Relaxed point defects in ZrW2O8 (P213)

Each is one defect in a periodic cell, named by the atoms that it adds and removes. Nearby atoms may have rearranged, and its site needn't be the most stable one. Unless it was free, the lattice is the bulk crystal's, which may come from another functional.

One interstitial As atom (AsO64W16Zr8, charge -3), loosely relaxed in r2SCAN:
89
Lattice="9.2094 9.2094 0 9.2094 0 -9.2094 0 9.2094 -9.2094" pbc="T T T"
O 16.576 16.586 -18.18
As 10.019 9.992 -17.788
O 14.2 15.666 -16.855
O 12.145 13.685 -16.607
Zr 16.195 16.108 -16.156
Zr 11.593 11.542 -16.087
O 8.84 7.379 -15.731
O 15.495 18.057 -15.626
O 13.707 11.05 -15.37
O 11.533 9.717 -15.086
W 10.108 8.586 -14.954
O 8.926 9.671 -14.326
O 15.648 15.522 -14.245
O 11.041 12.101 -13.95
O 13.676 13.644 -14.031
O 10.651 7.6 -13.464
O 6.271 10.837 -13.415
O 15.72 10.754 -13.394
W 14.648 14.624 -13.018
W 10.407 12.444 -12.337
O 13.385 15.599 -12.151
O 10.887 4.987 -12.106
O 8.663 12.043 -12.135
O 18.072 12.023 -12.115
O 15.519 13.37 -12.025
O 10.728 14.19 -12.024
Zr 11.442 6.991 -11.679
O 6.804 6.767 -11.612
Zr 11.467 16.16 -11.586
Zr 6.584 11.352 -11.37
Zr 16.119 11.486 -11.42
O 11.363 11.479 -11.203
O 2.722 8.808 -11.108
O 11.941 8.882 -11.086
O 16.564 9.449 -11.057
O 7.584 9.486 -11.108
O 9.455 16.579 -11.084
O 14.108 11.085 -10.987
O 9.523 7.311 -10.815
O 4.895 10.58 -10.729
W 7.806 7.783 -10.613
W 12.837 10.152 -10.102
O 12.098 6.3 -9.75
W 3.317 9.954 -9.692
O 7.391 2.732 -9.568
O 11.992 15.467 -9.638
O 9.687 4.209 -9.524
O 7.327 11.903 -9.529
O 9.171 13.878 -9.409
O 13.823 9.087 -9.173
O 7.315 7.593 -8.904
O 3.856 8.655 -8.674
O 12.042 11.059 -8.727
O 3.555 11.406 -8.568
W 8.645 3.506 -8.349
W 8.31 12.864 -8.32
W 12.477 6.103 -7.985
W 3.256 6.171 -7.908
O 7.627 4.961 -7.739
O 5.018 6.339 -7.573
O 9.718 12.104 -7.428
O 12.101 13.69 -7.402
O 7.405 14.107 -7.367
O 11.484 7.221 -7.059
Zr 6.992 6.737 -6.969
O 7.212 2.348 -6.884
O 9.776 3.357 -6.929
O 2.266 7.173 -6.872
O 7.223 11.4 -6.909
Zr 11.627 11.677 -6.828
O 8.879 7.401 -6.509
O 11.017 9.747 -6.431
O 13.634 11.092 -6.394
O 6.295 8.689 -6.333
W 6.095 1.365 -5.972
W 6.129 10.449 -5.908
W 10.137 8.378 -5.602
O 6.559 6.026 -5.068
O 4.414 4.404 -4.812
O 11.099 12.035 -4.786
O 9.089 9.286 -4.581
O 11.083 7.453 -4.369
W 5.404 5.382 -3.802
O 4.133 6.533 -3.173
W 1.386 3.228 -3.102
O 6 4.101 -2.65
O 6.743 6.728 -2.462
O 2.349 2.307 -1.975
W 7.759 7.753 -1.462

One interstitial As atom (AsO64W16Zr8, charge -1), loosely relaxed in r2SCAN:
89
Lattice="9.2094 9.2094 0 9.2094 0 -9.2094 0 9.2094 -9.2094" pbc="T T T"
O 16.57 16.615 -17.985
O 12.155 13.478 -16.655
Zr 11.499 11.487 -16.133
Zr 15.977 15.915 -15.991
O 10.745 9.615 -15.716
O 15.548 18.044 -15.728
O 8.732 7.252 -15.48
O 13.402 10.919 -15.53
As 14.888 13.485 -15.033
W 9.943 8.332 -14.686
O 11.018 12.088 -14.156
O 13.461 14.098 -13.976
O 15.586 16.104 -13.921
O 8.932 9.315 -13.704
O 6.4 10.816 -13.523
O 10.957 7.521 -13.403
O 15.714 10.83 -13.442
W 14.83 14.818 -12.864
W 10.564 12.414 -12.455
O 8.845 11.964 -12.204
O 10.884 4.963 -12.059
O 18.108 12.05 -12.1
O 10.8 14.145 -12.084
O 15.57 13.393 -12.01
O 13.36 15.515 -11.941
Zr 6.894 11.449 -11.588
Zr 11.465 6.927 -11.512
Zr 16.165 11.47 -11.501
Zr 11.493 16.04 -11.466
O 6.785 6.683 -11.364
O 11.572 11.447 -11.412
O 2.804 8.796 -11.056
O 12.055 8.833 -11.063
O 7.45 9.474 -11.017
O 4.991 10.977 -10.997
O 14.212 11.066 -11.011
O 9.519 7.468 -10.856
O 16.725 9.536 -10.843
O 9.502 16.582 -10.785
W 7.806 7.811 -10.491
W 3.728 10.022 -10.096
W 12.984 10.078 -10.111
O 7.425 11.98 -9.687
O 7.376 2.968 -9.607
O 11.91 6.314 -9.558
O 9.522 13.709 -9.526
O 11.985 15.505 -9.477
O 9.259 4.92 -9.335
O 14.014 9.071 -9.178
O 4.722 9.007 -9.127
O 2.764 10.911 -8.836
O 12.068 10.948 -8.808
O 7.48 7.652 -8.741
W 8.483 12.83 -8.471
W 8.314 3.881 -8.337
W 3.194 6.001 -7.765
W 12.296 6.022 -7.828
O 9.625 2.955 -7.482
O 4.903 6.444 -7.463
O 13.97 6.571 -7.536
O 9.7 11.861 -7.532
O 7.697 14.152 -7.53
O 12.137 13.481 -7.369
O 7.406 5.103 -7.347
O 7.139 11.397 -7.112
O 7.055 2.378 -7.012
Zr 11.595 11.493 -6.883
O 11.216 6.947 -6.819
O 2.166 6.993 -6.771
Zr 6.821 7.061 -6.815
O 11.041 9.587 -6.37
O 6.133 8.936 -6.276
O 13.546 10.961 -6.343
O 8.703 7.538 -6.173
W 6.054 1.317 -6.054
W 5.983 10.743 -5.963
W 10.084 8.407 -5.367
O 10.998 12.134 -4.96
O 6.393 6.361 -4.936
O 4.43 4.488 -4.694
O 9.241 9.48 -4.322
O 11.03 7.438 -4.165
W 5.434 5.461 -3.692
W 1.397 3.235 -3.237
O 6.328 4.173 -2.766
O 4.175 6.428 -2.807
O 6.787 6.813 -2.311
O 2.416 2.247 -2.23
W 7.786 7.787 -1.258

One interstitial As atom (AsO64W16Zr8, charge +1), loosely relaxed in r2SCAN:
89
Lattice="9.2094 9.2094 0 9.2094 0 -9.2094 0 9.2094 -9.2094" pbc="T T T"
O 16.709 16.731 -18.083
O 14.151 15.707 -16.798
O 12.153 13.639 -16.593
O 10.898 9.645 -16.197
Zr 16.066 16.161 -16.147
Zr 11.613 11.807 -15.94
O 15.52 18.114 -15.589
O 8.803 7.45 -15.503
O 13.427 10.93 -15.478
W 10.178 8.393 -14.885
O 15.656 15.521 -14.258
O 13.873 13.448 -14.127
O 9.391 9.602 -13.957
O 11.022 12.045 -14.013
O 11.053 7.514 -13.559
O 15.542 10.829 -13.4
O 6.321 10.867 -13.404
W 14.705 14.522 -13.065
W 10.49 12.372 -12.312
O 13.332 15.364 -12.261
O 8.775 11.962 -12.051
O 18.029 12.047 -12.144
O 10.964 4.846 -11.951
O 15.57 13.352 -11.984
O 10.77 14.105 -11.989
O 6.712 6.772 -11.637
Zr 11.463 6.893 -11.605
Zr 11.523 16.038 -11.584
Zr 6.769 11.482 -11.423
Zr 16.096 11.456 -11.442
O 3.274 8.626 -11.28
O 11.501 11.424 -11.264
O 9.474 7.363 -11.054
O 11.997 8.798 -11.063
O 7.428 9.485 -11.071
O 16.723 9.501 -10.994
O 14.18 10.994 -10.853
O 9.639 16.702 -10.884
W 7.761 7.771 -10.672
O 4.903 11.05 -10.732
W 3.638 9.891 -10.032
W 12.895 10.005 -10.027
O 12.009 6.347 -9.631
O 12.092 15.43 -9.635
O 7.462 2.789 -9.545
O 7.379 12.019 -9.536
O 9.328 13.932 -9.362
O 9.371 4.716 -9.33
O 13.856 8.943 -9.077
O 7.379 7.506 -8.939
As 1.336 9.881 -8.875
O 4.434 8.994 -8.814
O 2.651 11.203 -8.783
O 11.961 10.866 -8.725
W 8.381 3.764 -8.298
W 8.349 12.969 -8.327
W 3.23 5.991 -7.897
W 12.429 6.134 -7.91
O 4.936 6.375 -7.548
O 7.436 5.039 -7.437
O 9.611 12.053 -7.395
O 12.106 13.508 -7.434
O 7.462 14.263 -7.406
O 9.666 2.984 -7.255
O 2.198 7.067 -6.968
O 7.046 2.422 -6.89
Zr 6.883 6.953 -6.949
O 11.431 7.155 -6.929
O 6.964 11.655 -6.88
Zr 11.527 11.548 -6.845
O 8.8 7.429 -6.423
O 6.311 8.91 -6.397
O 10.91 9.674 -6.326
O 13.499 11.031 -6.295
W 5.996 1.409 -5.938
W 5.964 10.601 -5.926
W 10.015 8.365 -5.449
O 6.443 6.346 -5.033
O 4.473 4.478 -4.803
O 11.022 12.081 -4.848
O 9.006 9.279 -4.4
O 10.977 7.379 -4.264
W 5.452 5.458 -3.79
W 1.355 3.138 -3.144
O 4.192 6.462 -2.945
O 6.271 4.182 -2.779
O 6.898 6.762 -2.389
O 2.202 1.976 -2.125
W 7.883 7.795 -1.395

One interstitial As atom (AsO64W16Zr8, charge +3), loosely relaxed in r2SCAN:
89
Lattice="9.2094 9.2094 0 9.2094 0 -9.2094 0 9.2094 -9.2094" pbc="T T T"
O 16.671 16.687 -18.102
O 14.118 15.56 -16.754
O 12.07 13.458 -16.607
Zr 16.066 16.137 -16.167
Zr 11.436 11.525 -16.041
O 15.439 18.063 -15.695
O 8.758 7.337 -15.496
O 10.74 9.685 -15.449
O 13.332 10.864 -15.341
W 9.973 8.302 -14.547
O 15.552 15.483 -14.303
O 10.939 12.249 -14.153
O 13.61 13.561 -13.991
O 6.457 10.89 -13.646
O 15.607 10.855 -13.494
O 11.05 7.404 -13.386
O 8.939 9.122 -13.431
W 14.629 14.567 -13.041
W 10.659 12.491 -12.409
O 18.155 12.04 -12.112
O 15.584 13.344 -12.103
O 13.431 15.547 -12.082
O 10.991 4.877 -11.991
O 8.975 11.953 -12.041
O 10.892 14.218 -11.984
O 6.872 6.737 -11.751
Zr 6.999 11.505 -11.822
Zr 11.584 6.892 -11.472
O 11.733 11.489 -11.491
Zr 16.154 11.468 -11.522
Zr 11.568 16.116 -11.494
O 5.038 11.188 -11.195
O 12.09 8.815 -10.992
O 16.779 9.537 -10.979
O 9.571 7.361 -10.942
O 14.27 10.985 -10.927
O 3.274 8.774 -10.783
O 7.386 9.498 -10.781
O 9.667 16.728 -10.849
W 7.848 7.677 -10.688
W 3.787 10.357 -10.192
W 12.962 10.093 -10.032
O 7.398 2.923 -9.672
O 7.264 11.751 -9.607
O 9.043 13.878 -9.601
O 11.964 6.302 -9.493
O 11.993 15.52 -9.508
O 9.337 4.809 -9.347
O 7.383 7.353 -8.992
O 13.9 9.144 -8.955
O 5.247 9.833 -9.014
As 6.978 10.062 -8.833
O 2.877 10.932 -8.76
O 11.944 11.047 -8.845
W 8.36 3.767 -8.397
W 8.241 12.948 -8.416
W 12.382 5.979 -7.778
W 3.195 6.061 -7.783
O 9.596 2.739 -7.559
O 4.928 6.471 -7.525
O 9.54 12.126 -7.51
O 7.399 14.157 -7.422
O 7.467 4.956 -7.339
O 12.066 13.563 -7.329
O 6.949 2.339 -7.163
O 6.791 11.436 -7.163
Zr 6.913 6.828 -6.888
Zr 11.515 11.58 -6.931
O 2.206 7.116 -6.817
O 11.419 7.002 -6.74
O 10.864 9.686 -6.463
O 6.19 8.836 -6.397
O 13.438 11.029 -6.363
O 8.779 7.45 -6.339
W 5.945 1.368 -6.144
W 5.849 10.515 -5.927
W 10.061 8.412 -5.446
O 6.397 6.344 -5.002
O 11.017 12.112 -4.906
O 4.548 4.396 -4.575
O 9.052 9.395 -4.467
O 11.089 7.649 -4.129
W 5.545 5.456 -3.669
W 1.45 3.183 -3.187
O 6.554 4.213 -2.751
O 4.3 6.405 -2.759
O 6.964 6.808 -2.431
O 2.446 2.105 -2.145
W 7.916 7.825 -1.384

One interstitial As atom (AsO64W16Zr8, charge -2, atomic moments summing to 0.5 μB), loosely relaxed in r2SCAN:
89
Lattice="9.2094 9.2094 0 9.2094 0 -9.2094 0 9.2094 -9.2094" pbc="T T T"
O 16.635 16.676 -18.126
O 14.164 15.656 -16.739
O 12.097 13.639 -16.466
Zr 11.479 11.554 -16.246
Zr 16.13 16.118 -16.168
O 8.834 7.356 -15.623
O 10.884 9.66 -15.554
O 15.479 18.064 -15.613
O 13.407 10.866 -15.399
W 10.026 8.361 -14.664
O 15.686 15.572 -14.235
O 11.063 12.031 -14.062
O 13.762 13.638 -14.054
O 8.943 9.265 -13.678
O 15.574 10.821 -13.473
O 6.317 10.884 -13.498
O 11.018 7.498 -13.4
W 14.706 14.631 -13.023
W 10.512 12.401 -12.42
O 8.76 12.011 -12.176
O 10.889 4.983 -12.079
O 18.093 12.009 -12.146
O 15.604 13.388 -12.055
O 10.851 14.13 -12.059
O 13.433 15.563 -12.129
O 6.857 6.788 -11.609
Zr 11.546 6.907 -11.515
Zr 6.78 11.39 -11.482
Zr 16.13 11.477 -11.488
Zr 11.529 16.15 -11.549
O 11.465 11.404 -11.329
O 2.852 8.784 -11.108
O 16.58 9.462 -11.127
O 12.075 8.814 -11.006
O 7.615 9.503 -11.039
O 14.146 11.119 -10.971
O 9.532 16.567 -11.042
O 4.992 10.69 -10.862
O 9.587 7.348 -10.839
W 7.863 7.79 -10.603
W 12.91 10.144 -10.074
W 3.507 10.078 -9.856
O 7.394 2.795 -9.632
O 12.099 6.213 -9.613
O 7.345 11.973 -9.596
O 12.013 15.499 -9.579
O 9.582 4.462 -9.439
O 9.254 13.887 -9.34
As 10.028 0.969 -9.111
O 13.932 9.186 -9.071
O 7.385 7.567 -8.892
O 11.956 11.011 -8.785
O 4.089 8.922 -8.712
O 3.441 11.556 -8.734
W 8.535 3.611 -8.371
W 8.281 12.89 -8.333
W 3.221 6.062 -7.853
W 12.441 6.053 -7.849
O 7.508 4.98 -7.676
O 4.967 6.329 -7.529
O 9.572 11.992 -7.414
O 12.054 13.571 -7.415
O 7.391 14.161 -7.384
O 7.112 2.32 -6.988
O 9.649 3.3 -6.96
Zr 6.938 6.81 -6.953
O 11.431 7.179 -6.976
O 6.906 11.509 -6.996
Zr 11.525 11.592 -6.88
O 2.254 7.08 -6.824
O 8.83 7.375 -6.411
O 6.257 8.755 -6.373
O 10.943 9.693 -6.391
O 13.524 11.064 -6.397
W 6.007 1.375 -6.027
W 5.921 10.486 -5.967
W 10.082 8.351 -5.505
O 6.545 6.155 -5.035
O 11.039 12.126 -4.902
O 4.451 4.448 -4.754
O 9.069 9.27 -4.463
O 11.082 7.431 -4.315
W 5.475 5.406 -3.759
W 1.39 3.244 -3.193
O 4.24 6.471 -2.953
O 6.198 4.123 -2.701
O 6.851 6.742 -2.384
O 2.415 2.29 -2.158
W 7.848 7.807 -1.424

One interstitial As atom (AsO64W16Zr8, atomic moments summing to 0.5 μB), loosely relaxed in r2SCAN:
89
Lattice="9.2094 9.2094 0 9.2094 0 -9.2094 0 9.2094 -9.2094" pbc="T T T"
O 16.652 16.692 -18.121
O 14.153 15.658 -16.727
O 12.144 13.539 -16.578
Zr 16.108 16.19 -16.135
Zr 11.534 11.613 -15.997
O 8.806 7.501 -15.584
O 15.485 18.138 -15.615
O 10.997 9.675 -15.534
O 13.484 11.024 -15.541
W 10.082 8.383 -14.64
O 15.691 15.604 -14.22
O 10.96 12.149 -14.068
O 14.028 13.449 -14.142
O 9.116 9.342 -13.592
O 11.027 7.393 -13.44
O 6.279 10.851 -13.393
O 15.579 10.873 -13.432
W 14.779 14.545 -13.05
W 10.485 12.411 -12.352
O 13.346 15.29 -12.244
O 8.769 11.999 -12.071
O 18.118 11.954 -12.05
O 10.943 4.879 -11.956
O 15.703 13.388 -11.995
O 10.777 14.134 -11.972
O 6.73 6.815 -11.61
Zr 11.557 16.058 -11.582
Zr 11.477 6.876 -11.505
O 3.398 8.618 -11.49
Zr 16.13 11.459 -11.472
Zr 6.772 11.486 -11.429
O 11.509 11.42 -11.348
O 12.03 8.8 -11.036
O 7.464 9.527 -11.004
O 16.662 9.474 -11.023
O 9.498 7.383 -10.945
O 14.182 11.044 -10.943
O 9.644 16.745 -10.89
O 4.942 11.042 -10.706
W 7.777 7.805 -10.632
W 3.639 9.833 -10.151
W 12.934 10.05 -10.065
O 12.03 6.289 -9.556
O 7.35 12.114 -9.564
O 12.056 15.506 -9.614
O 7.365 2.787 -9.534
O 9.306 4.702 -9.387
O 9.305 14.015 -9.359
As 1.261 9.747 -9.341
O 13.936 9.039 -9.104
O 4.395 8.856 -8.963
O 7.363 7.531 -8.911
O 11.991 10.917 -8.775
O 2.61 10.97 -8.778
W 8.335 3.758 -8.33
W 8.343 13.014 -8.342
W 3.2 6.028 -7.872
W 12.438 6.039 -7.83
O 4.919 6.383 -7.515
O 9.617 12.038 -7.492
O 12.081 13.526 -7.453
O 9.62 2.895 -7.371
O 7.447 5.055 -7.425
O 7.476 14.267 -7.354
O 7.013 2.457 -6.858
Zr 6.854 6.961 -6.937
O 2.188 7.058 -6.898
O 11.423 7.068 -6.863
Zr 11.514 11.561 -6.892
O 7.027 11.651 -6.923
O 8.781 7.454 -6.419
O 6.288 8.932 -6.415
O 10.933 9.664 -6.358
O 13.469 11.056 -6.29
W 5.99 10.641 -5.96
W 5.963 1.42 -5.933
W 10.025 8.366 -5.463
O 6.407 6.365 -5.028
O 10.941 12.168 -4.947
O 4.406 4.519 -4.783
O 9.036 9.309 -4.421
O 10.944 7.367 -4.255
W 5.427 5.468 -3.78
W 1.398 3.176 -3.204
O 4.215 6.459 -2.859
O 6.259 4.174 -2.816
O 6.937 6.726 -2.429
O 2.432 2.096 -2.299
W 7.872 7.783 -1.414

One interstitial As atom (AsO64W16Zr8, charge +2, atomic moments summing to 0.9 μB), loosely relaxed in r2SCAN:
89
Lattice="9.2094 9.2094 0 9.2094 0 -9.2094 0 9.2094 -9.2094" pbc="T T T"
O 16.67 16.683 -18.115
O 14.115 15.573 -16.751
O 12.058 13.488 -16.577
Zr 16.071 16.132 -16.177
Zr 11.453 11.512 -16.084
O 15.451 18.059 -15.707
O 8.765 7.319 -15.512
O 10.726 9.675 -15.464
O 13.316 10.853 -15.265
W 9.976 8.293 -14.559
O 15.566 15.498 -14.31
O 10.927 12.23 -14.152
O 13.641 13.56 -14.027
O 6.488 10.907 -13.688
O 15.618 10.85 -13.479
O 11.057 7.398 -13.393
O 8.933 9.098 -13.443
W 14.643 14.566 -13.059
W 10.64 12.472 -12.411
O 18.144 12.051 -12.112
O 15.59 13.346 -12.114
O 13.429 15.518 -12.104
O 11.02 4.863 -11.961
O 8.966 11.946 -12.024
O 10.882 14.209 -11.996
O 6.878 6.732 -11.759
Zr 6.929 11.5 -11.808
Zr 11.585 6.886 -11.476
O 11.73 11.476 -11.49
Zr 16.165 11.479 -11.524
Zr 11.574 16.11 -11.504
O 5.086 11.183 -11.18
O 12.09 8.811 -10.988
O 16.795 9.558 -10.957
O 9.574 7.351 -10.941
O 14.272 10.995 -10.923
O 9.675 16.742 -10.851
O 3.307 8.708 -10.85
O 7.406 9.487 -10.8
W 7.848 7.678 -10.689
W 3.746 10.307 -10.203
W 12.954 10.106 -10.041
O 7.404 2.959 -9.684
O 7.301 11.781 -9.593
O 9.092 13.923 -9.556
O 11.967 6.304 -9.493
O 11.979 15.475 -9.52
O 9.344 4.836 -9.311
O 7.378 7.337 -8.997
O 13.896 9.158 -8.962
O 5.261 9.833 -8.969
As 6.957 10.076 -8.837
O 11.946 11.051 -8.838
O 2.907 11.008 -8.717
W 8.355 3.783 -8.384
W 8.266 12.961 -8.414
W 3.189 6.049 -7.795
W 12.378 5.994 -7.775
O 9.574 2.759 -7.531
O 4.92 6.469 -7.546
O 9.545 12.125 -7.487
O 7.379 14.157 -7.434
O 7.443 4.962 -7.328
O 12.076 13.554 -7.316
O 6.927 2.338 -7.21
O 6.765 11.46 -7.131
Zr 6.897 6.844 -6.9
Zr 11.512 11.574 -6.915
O 2.199 7.109 -6.834
O 11.412 7.027 -6.75
O 10.855 9.679 -6.468
O 8.772 7.442 -6.35
O 6.183 8.828 -6.359
O 13.434 11.015 -6.356
W 5.95 1.366 -6.164
W 5.838 10.515 -5.909
W 10.049 8.404 -5.455
O 6.394 6.339 -5.015
O 11.025 12.08 -4.894
O 4.542 4.395 -4.556
O 9.04 9.385 -4.472
O 11.067 7.624 -4.146
W 5.549 5.464 -3.668
W 1.451 3.174 -3.175
O 6.574 4.254 -2.747
O 4.312 6.418 -2.746
O 6.978 6.847 -2.461
O 2.391 2.068 -2.126
W 7.927 7.839 -1.389
